Relaxed structures from a DFT study of interstitial H near the interface of HfO2/SiO2 on Si(110)

They can include metastable forms and reference structures, such as a clean host or a free molecule. Learned potentials proposed many of the starting structures, and made any amorphous part.

A periodic cell (H9Hf68O260Si244, net moment 1 μB), relaxed in HSE06:
581
Lattice="10.8885 11.549 0 -10.8885 11.549 0 -0.6497 0.8591 35.8661" pbc="T T T"
Si 2.398 5.855 0.187
Si 2.399 17.404 0.187
Si -2.868 5.999 0.299
Si 1.174 7.909 0.331
Si -4.177 7.973 0.278
Si 6.712 7.975 0.275
Si -8.342 9.86 0.255
Si 2.545 9.861 0.255
Si -2.985 10.038 0.348
Si 7.902 10.038 0.347
Si -2.869 17.548 0.299
Si 1.175 19.458 0.331
Si -4.124 15.512 0.368
Si 6.766 15.511 0.368
Si -4.388 11.931 0.532
Si 6.501 11.93 0.533
Si -2.781 13.598 0.531
Si 8.109 13.597 0.531
Si -8.299 13.686 0.479
Si 2.592 13.687 0.481
Si 1.112 3.942 0.554
Si -9.652 11.773 0.57
Si 1.237 11.776 0.57
Si 1.113 15.491 0.555
Si 3.926 5.963 2.092
Si 3.927 17.512 2.092
Si -5.583 7.907 2.197
Si 5.304 7.907 2.193
Si -7 9.797 2.23
Si 3.887 9.798 2.229
Si -1.55 5.979 2.287
Si -0.168 7.917 2.293
Si -1.56 9.853 2.277
Si -5.538 15.617 2.284
Si 5.352 15.617 2.285
Si -1.55 17.528 2.287
Si -0.167 19.466 2.293
Si -1.559 21.403 2.275
Si -1.448 2.097 2.431
Si -5.709 11.754 2.408
Si 5.18 11.754 2.408
Si -1.449 13.647 2.431
Si -6.956 13.726 2.387
Si 3.934 13.727 2.389
Si -0.12 0.17 2.459
Si -0.193 4.056 2.458
Si -0.122 11.718 2.458
Si -0.194 15.605 2.457
Si 2.59 5.987 4.119
Si 2.59 17.536 4.119
Si -2.882 5.996 4.218
Si -4.271 7.893 4.171
Si 1.188 7.892 4.215
Si 6.617 7.894 4.168
Si -8.321 9.794 4.203
Si -2.896 9.809 4.216
Si 2.567 9.794 4.203
Si 7.993 9.808 4.214
Si -4.249 11.734 4.246
Si 6.64 11.734 4.247
Si -4.229 15.621 4.233
Si 6.66 15.621 4.234
Si -2.882 17.545 4.217
Si 1.189 19.44 4.215
Si 1.208 4.089 4.314
Si -9.641 11.733 4.311
Si 1.247 11.733 4.31
Si -8.348 13.706 4.274
Si -2.906 13.668 4.264
Si 2.54 13.707 4.274
Si 7.983 13.668 4.264
Si 1.207 15.639 4.314
Si -1.529 5.987 6.143
Si 3.913 5.979 6.096
Si -5.61 7.891 6.102
Si 5.278 7.891 6.1
Si -6.954 9.813 6.129
Si -1.53 9.81 6.146
Si 3.935 9.813 6.129
Si -5.611 11.748 6.149
Si 5.278 11.748 6.149
Si -5.605 15.612 6.137
Si 5.284 15.611 6.137
Si -1.53 17.536 6.143
Si 3.914 17.527 6.096
Si -1.531 21.359 6.145
Si -1.523 2.129 6.181
Si -0.168 4.067 6.223
Si -0.15 7.893 6.153
Si -0.17 11.742 6.162
Si 10.719 11.741 6.163
Si -6.955 13.685 6.159
Si -1.523 13.678 6.181
Si 3.933 13.685 6.159
Si -0.168 15.616 6.223
Si -0.15 19.442 6.152
Si -2.903 5.984 8.043
Si -4.28 7.89 8.031
Si 6.608 7.89 8.03
Si -9.663 11.744 8.029
Si 1.225 11.745 8.029
Si -2.903 17.533 8.043
Si 1.208 4.051 8.141
Si 2.576 5.966 8.065
Si 1.228 7.904 8.06
Si -8.307 9.824 8.064
Si -2.916 9.809 8.062
Si 2.582 9.824 8.064
Si 7.972 9.809 8.061
Si -4.258 11.753 8.065
Si 6.631 11.753 8.065
Si -8.317 13.681 8.074
Si -2.891 13.68 8.106
Si 2.571 13.682 8.074
Si 7.998 13.68 8.106
Si -4.253 15.601 8.062
Si 1.208 15.6 8.141
Si 6.635 15.601 8.062
Si 2.576 17.514 8.065
Si 1.228 19.453 8.06
Si -1.475 5.998 9.902
Si 5.244 7.887 9.95
Si -0.193 11.729 9.864
Si -1.475 17.547 9.902
Si -0.194 23.278 9.864
Si -1.486 2.124 10.012
Si 3.912 5.932 10.029
Si -5.645 7.886 9.951
Si -0.14 7.918 9.964
Si -6.981 9.827 10.027
Si -1.538 9.817 9.969
Si 3.907 9.827 10.027
Si -5.625 11.754 9.975
Si 5.264 11.754 9.975
Si -6.998 13.687 10.021
Si -1.486 13.673 10.012
Si 3.89 13.687 10.021
Si -5.585 15.578 10.001
Si 5.303 15.578 10.002
Si 3.912 17.481 10.029
Si -0.14 19.467 9.964
Si -1.538 21.366 9.969
Si -0.164 4.072 10.069
Si -0.164 15.621 10.069
Si -9.77 11.732 11.748
Si 1.119 11.732 11.748
Si -2.804 6 11.789
Si -4.188 7.88 11.774
Si 6.7 7.88 11.774
Si -4.223 11.77 11.846
Si 6.665 11.77 11.846
Si -8.524 13.718 11.847
Si 2.364 13.718 11.847
Si -4.036 15.573 11.796
Si 6.853 15.573 11.796
Si -2.805 17.549 11.789
Si 1.239 7.866 11.871
Si -2.859 9.825 11.928
Si 8.029 9.825 11.928
Si 1.239 19.415 11.871
Si 2.541 5.939 11.982
Si -8.374 9.843 11.961
Si 2.514 9.843 11.961
Si -2.787 13.608 11.973
Si 8.102 13.608 11.973
Si 2.541 17.488 11.983
Si 1.026 4.069 12.122
Si 1.026 15.618 12.122
Si -5.518 15.652 13.519
Si 5.371 15.652 13.52
Si -5.74 11.983 13.596
Si 5.149 11.983 13.596
Si -7.053 13.894 13.59
Si 3.836 13.894 13.59
Si -5.51 8.008 13.671
Si 5.379 8.008 13.671
Si -6.797 9.922 13.732
Si 4.092 9.922 13.732
Si -0.14 11.711 13.692
Si -0.14 23.26 13.692
Si -1.614 5.992 13.792
Si 4.069 6.006 13.791
Si -0.086 7.78 13.775
Si -1.406 9.687 13.828
Si -1.614 17.541 13.791
Si 4.069 17.555 13.791
Si -0.086 19.329 13.774
Si -1.405 21.236 13.827
Si -1.674 1.897 14.101
Si -0.453 3.989 14.138
Si -1.674 13.446 14.101
Si -0.453 15.538 14.138
O -9.668 11.863 14.664
O 1.22 11.863 14.664
H -5.022 12.231 14.847
H 5.867 12.231 14.847
H -2.603 6.202 14.885
H -2.603 17.751 14.884
O -4.544 8.338 14.956
O 6.345 8.339 14.956
O -7.595 14.334 15.117
O 3.294 14.334 15.117
O 0.82 7.794 15.179
O -5.256 15.508 15.187
O 5.633 15.508 15.187
O 0.82 19.343 15.179
O 3.51 5.477 15.281
O -2.147 9.333 15.264
O 3.51 17.025 15.281
O -2.147 20.882 15.263
O -7.044 9.703 15.357
O 3.845 9.703 15.357
O -2.645 13.025 15.393
O 8.244 13.025 15.393
O 0.233 4.227 15.647
O 0.233 15.776 15.647
Si -6.778 15.583 15.834
Si 4.11 15.583 15.834
Si -3.621 9.232 15.926
Si 7.268 9.232 15.926
O -4.04 10.793 16.106
O 6.848 10.793 16.106
Si -9.645 11.529 16.231
Si 1.244 11.529 16.231
O 0.422 10.145 16.364
O 0.422 21.694 16.364
Si 0.911 8.616 16.556
Si -3.269 12.135 16.621
Si 7.619 12.135 16.621
Si 0.911 20.165 16.556
Si -7.457 9.901 16.883
Si 3.432 9.901 16.883
O -8.202 11.341 16.917
O 2.687 11.341 16.917
O -10.387 12.686 17.012
O 0.502 12.686 17.012
Si -0.144 4.495 17.184
O 2.406 8.671 17.173
Si -0.144 16.044 17.183
O 2.405 20.22 17.173
O -1.501 5.374 17.348
O -3.703 8.497 17.345
O 7.185 8.497 17.345
O -1.501 16.923 17.347
O -6.839 15.47 17.422
O 4.049 15.47 17.422
O -4.348 12.969 17.522
O 6.541 12.969 17.522
O -2.099 11.652 17.633
O 8.79 11.652 17.633
O -0.06 8.028 17.675
O -0.06 19.576 17.675
O -0.474 3.159 18.022
O 1.041 5.252 17.985
O -0.474 14.708 18.022
O 1.041 16.801 17.985
O -6.378 9.912 18.087
O 4.511 9.912 18.087
Si 0.477 1.926 18.394
Si 0.477 13.475 18.394
O -3.841 5.89 18.639
O -3.841 17.439 18.638
Si -2.253 5.754 18.703
Si -2.253 17.303 18.703
O -8.956 13.862 19.001
O 1.932 13.863 19.001
Si -4.368 13.356 19.103
Si 6.521 13.356 19.103
O -1.908 7.329 19.153
Hf -4.034 7.942 19.174
Si -0.411 8.003 19.228
O -1.908 18.878 19.153
Hf -4.034 19.491 19.174
Si -0.411 19.552 19.228
O -3.582 14.722 19.338
O 7.307 14.722 19.338
Hf -7.236 15.266 19.337
Hf 3.653 15.266 19.337
Hf -1.765 11.136 19.488
Hf 9.123 11.136 19.487
O -0.106 1.015 19.636
Si 1.239 5.54 19.588
Si -6.663 9.487 19.647
Si 4.226 9.488 19.647
O -0.106 12.564 19.636
Si 1.239 17.089 19.588
O -6.113 7.913 19.665
O 4.775 7.914 19.664
O -5.875 13.609 19.744
O 5.014 13.609 19.744
O 2.824 5.566 19.816
O 2.824 17.115 19.816
O -3.167 9.628 19.875
O 7.721 9.628 19.875
O 0.583 6.982 19.977
O -0.511 9.441 19.962
O -3.618 12.169 19.963
O 7.27 12.169 19.963
O 0.583 18.532 19.977
O -0.512 20.989 19.962
O -1.899 4.99 20.084
O -8.15 9.806 20.131
O 2.739 9.806 20.13
O -1.899 16.539 20.084
O 0.566 4.371 20.47
O 0.566 15.921 20.47
O -5.874 16.338 20.498
O 5.014 16.338 20.498
Hf -3.898 4.557 20.72
O -5.646 10.136 20.717
O 5.242 10.136 20.717
Hf -3.898 16.106 20.72
O -4.19 6.727 21.009
O -4.19 18.276 21.009
Hf -9.276 13.011 21.064
Hf 1.613 13.012 21.064
O -7.887 14.497 21.121
O 3.001 14.497 21.122
Hf 4.49 6.649 21.416
Hf 4.49 18.198 21.417
O -1.852 11.292 21.526
O 9.037 11.291 21.526
Hf -3.971 10.768 21.593
Hf 6.917 10.769 21.593
O -7.715 12.033 21.793
O 3.174 12.033 21.793
Hf -0.796 4.664 21.921
Hf -0.796 16.214 21.921
O 3.092 7.972 22.023
O -10.166 11.202 21.983
O 0.722 11.202 21.983
Hf -6.297 13.653 21.973
Hf 4.591 13.654 21.973
O 3.092 19.521 22.023
O -1.345 7.456 22.099
Hf -8.402 10 22.14
Hf 2.486 10 22.14
O -4.5 14.616 22.058
O 6.388 14.616 22.059
O -1.345 19.005 22.099
Hf -0.896 9.439 22.23
Hf -0.896 20.988 22.23
O -2.816 5.034 22.515
O -2.816 16.583 22.515
O -3.098 9.216 22.591
O -5.231 12.008 22.623
O 5.658 12.009 22.623
O -3.098 20.765 22.591
O -1.444 2.887 22.7
O -1.443 14.436 22.7
O 1.012 2.16 22.815
O 3.398 5.583 22.788
Hf -3.155 7.128 22.808
O 1.012 13.709 22.816
O 3.398 17.132 22.788
Hf -3.155 18.677 22.808
O 0.948 8.786 22.939
O 0.948 20.334 22.939
O 0.516 5.556 22.982
O 0.516 17.105 22.982
O -5.283 7.398 23.1
O 5.605 7.399 23.1
Hf -0.751 12.433 23.234
Hf 10.137 12.432 23.234
Hf 1.78 6.981 23.447
Hf 1.781 18.529 23.447
O -7.133 14.445 23.713
O 3.756 14.444 23.713
Hf -3.315 14.455 23.749
O -7.106 10.019 23.759
O 3.783 10.02 23.759
Hf 7.573 14.454 23.75
O -1.095 10.498 23.89
O -2.658 12.529 23.878
O 8.23 12.529 23.878
O -1.095 22.047 23.89
O -4.914 16.232 24.452
O 5.975 16.232 24.452
Hf -6.879 16.391 24.526
Hf 4.01 16.391 24.526
Hf -6.012 8.49 24.62
Hf 4.876 8.49 24.619
O -4.611 10.123 24.63
O 6.277 10.123 24.63
Hf -5.924 11.676 24.573
Hf 4.964 11.676 24.573
O -2.559 6.714 24.749
Hf -8.98 13.848 24.73
Hf 1.909 13.848 24.731
O -2.559 18.264 24.749
O 3.331 7.111 24.829
O -4.838 13.417 24.803
O 6.051 13.417 24.804
O 3.331 18.659 24.83
O -10.692 12.706 25.004
O 0.197 12.706 25.005
O 2.088 4.279 25.263
O -7.761 12.329 25.251
O 3.127 12.329 25.252
O 2.089 15.828 25.264
O 0.689 6.802 25.357
Hf -2.615 10.533 25.407
Hf 8.273 10.533 25.407
O 0.689 18.351 25.358
O -2.943 3.517 25.648
O -2.944 15.067 25.647
Hf -3.745 5.443 26.013
O -5.028 7.084 25.998
O -1.212 9.191 25.985
Hf -3.746 16.993 26.012
O -5.028 18.634 25.998
O -1.211 20.74 25.985
Hf -1.093 7.319 26.113
Hf -1.093 18.868 26.114
O -1.987 12.016 26.466
O 8.9 12.017 26.466
O -6.388 9.226 26.592
O 4.5 9.227 26.591
O -5.648 11.804 26.633
O 5.241 11.804 26.633
O 3.893 5.413 26.652
Hf -4.45 13.894 26.744
Hf 6.439 13.893 26.745
O 3.894 16.961 26.652
Hf 1.754 5.678 26.8
Hf 1.755 17.226 26.801
O -9.288 13.603 26.88
O 1.601 13.603 26.881
Hf -10.985 12.075 27.046
Hf -0.096 12.075 27.047
O -3.532 9.865 27.081
O 7.357 9.864 27.08
O -6.481 14.112 27.21
O 4.408 14.112 27.21
O -2.306 6.131 27.325
O -2.306 17.68 27.324
O -9.156 10.837 27.372
O 1.732 10.836 27.373
Hf -7.642 12.352 27.407
Hf 3.247 12.352 27.408
O -4.659 15.822 27.41
O 6.23 15.821 27.411
Hf -6.434 7.337 27.46
Hf 4.454 7.338 27.459
O 0.145 4.68 27.571
O 2.441 7.543 27.605
O 0.145 16.229 27.572
O 2.441 19.091 27.606
Hf -5.183 10.208 27.913
Hf 5.705 10.209 27.913
O -0.13 7.421 27.979
O -0.131 18.971 27.98
Hf 1.116 9.041 28.271
Hf 1.116 20.59 28.271
Hf -6.491 15.739 28.427
Hf 4.398 15.737 28.428
O -0.424 1.765 28.475
O 2.459 4.558 28.47
O -0.494 10.46 28.486
O -4.051 13.167 28.505
O 6.834 13.163 28.507
O -0.423 13.314 28.477
O 2.459 16.106 28.471
O -0.494 22.01 28.485
Hf 1.037 3.053 28.697
Hf 1.037 14.601 28.698
O -5.553 8.505 28.935
O 5.334 8.506 28.935
Hf -1.12 5.679 28.98
O -6.607 11.438 29.011
O 4.282 11.438 29.011
Hf -1.121 17.228 28.981
O -5.988 17.616 29.03
O 4.901 17.615 29.03
O -8.26 13.385 29.262
O 2.63 13.385 29.263
O -2.633 4.627 29.732
O -2.833 11.295 29.686
O 8.057 11.294 29.687
O -2.634 16.176 29.731
Si -1.364 10.653 29.851
Si -1.361 22.203 29.851
Si -3.573 12.706 29.964
Si 7.315 12.704 29.966
O 0.192 4.342 30.134
O 1.744 8.959 30.075
O 0.191 15.892 30.135
O 1.741 20.508 30.075
O -6.214 14.848 30.326
O 4.677 14.845 30.326
O -1.64 9.188 30.372
O -1.636 20.738 30.374
O -1.159 6.75 30.643
Hf -5.529 7.229 30.635
Hf 5.358 7.231 30.635
Hf -6.789 12.692 30.586
Hf 4.101 12.69 30.587
O -2.555 13.748 30.632
O 8.331 13.748 30.632
O -1.164 18.299 30.643
O -0.455 11.502 30.874
O -4.864 12.464 30.895
O 6.026 12.458 30.898
O -0.452 23.053 30.873
O -3.665 7.575 31.023
O -3.668 19.134 31.025
Si -2.718 3.747 31.073
Si -2.718 15.297 31.073
Si -2.103 7.912 31.213
Si -2.105 19.463 31.215
O -6.903 8.392 31.38
O 3.988 8.397 31.384
Si 2.396 8.491 31.497
Si 2.394 20.039 31.496
O 0.429 2.325 31.654
Si 0.051 3.905 31.706
O 0.427 13.873 31.652
Si 0.05 15.454 31.707
Si -5.697 15.601 31.721
Si 5.192 15.6 31.721
O -6.048 17.149 31.706
O 4.84 17.148 31.705
O 1.792 7.051 31.919
O -4.101 15.454 31.881
O 6.788 15.454 31.882
O 1.787 18.6 31.919
O -1.5 4.088 32.109
O -7.592 11.785 32.128
O 3.295 11.785 32.129
Si -11.104 12.456 32.138
Si -0.217 12.455 32.138
O -1.501 15.638 32.11
O 1.101 4.669 32.663
O 1.995 9.522 32.659
O 1.1 16.217 32.664
O 1.997 21.072 32.658
O -1.908 8.316 32.767
H -4.681 10.181 32.832
O -6.459 14.67 32.831
O 4.43 14.669 32.831
O -1.909 19.866 32.769
O -1.601 12.661 32.942
O 9.289 12.661 32.941
Si -8.603 11.033 33.14
Si 2.284 11.033 33.14
O -10.021 11.795 33.117
O 0.866 11.795 33.117
Si 1.288 6.202 33.186
Si 1.286 17.75 33.186
O -0.179 6.622 33.682
O -0.181 18.17 33.683
Si -1.31 7.674 34.098
Si -1.311 19.223 34.099
O 2.271 6.415 34.478
Si -1.919 12.705 34.517
Si 8.966 12.7 34.515
Si -6.527 14.619 34.458
Si 4.362 14.619 34.459
O 2.27 17.964 34.478
O -8.141 10.934 34.703
O 2.746 10.935 34.703
O -2.466 6.885 34.903
H 5.163 8.801 34.949
O -2.701 11.338 34.917
O 8.176 11.335 34.908
O -2.738 14.043 34.938
O 8.152 14.041 34.938
O -8.068 14.626 34.944
O 2.822 14.626 34.945
O -2.467 18.434 34.903
H -5.734 8.794 34.959
O -0.632 8.828 35.008
O -5.846 13.252 35.012
O 5.043 13.251 35.013
O -5.766 15.965 34.966
O 5.124 15.965 34.966
O -0.632 20.376 35.009
O -0.507 1.248 35.245
O -0.502 12.81 35.242
H -0.484 4.625 35.285
H -0.482 16.173 35.285
